Relaxed point defects in GaSi3Zn4Ir8 (Pm-3m)

Each is one defect in a periodic cell, named by the atoms that it adds and removes. Nearby atoms may have rearranged, and its site needn't be the most stable one. Unless it was free, the lattice is the bulk crystal's, which may come from another functional.

One interstitial H atom (Ga2HIr16Si6Zn8), relaxed in r2SCAN with the lattice free:
33
Lattice="5.8979 6.1443 0.0446 5.9424 0 5.9424 5.8532 -0.0001 -5.8532" pbc="T T T"
Ir 7.36 1.52 -4.367
Ir 10.237 4.586 -4.309
Zn 8.821 3.013 -2.906
Zn 11.758 6.127 -2.86
Ir 4.423 1.732 -1.45
Ir 7.418 4.586 -1.49
Ir 10.282 1.47 -1.445
Ir 7.36 1.554 -1.448
Ir 10.321 4.378 -1.406
Ir 13.258 4.556 -1.404
H 10.281 6.127 -1.446
Si 8.849 3.035 0.044
Zn 5.901 3.142 0.028
Zn 8.867 6.127 0.031
Zn 11.799 2.968 0.072
Ga 11.827 6.127 0.1
Zn 14.714 6.127 0.102
Ir 4.425 1.554 1.486
Ir 7.383 1.619 1.509
Ir 7.404 4.59 1.531
Ir 10.323 4.556 1.531
Ir 10.282 1.524 1.589
Ir 13.281 4.491 1.554
Si 14.638 6.127 2.911
Si 5.918 3.035 2.975
Zn 8.866 3.097 2.992
Si 11.816 3.075 3.02
Si 8.873 6.127 2.999
Zn 11.829 6.127 2.987
Ir 7.463 1.524 4.408
Ir 10.326 4.64 4.453
Si 8.893 3.075 5.942
Ga 11.839 6.127 5.966
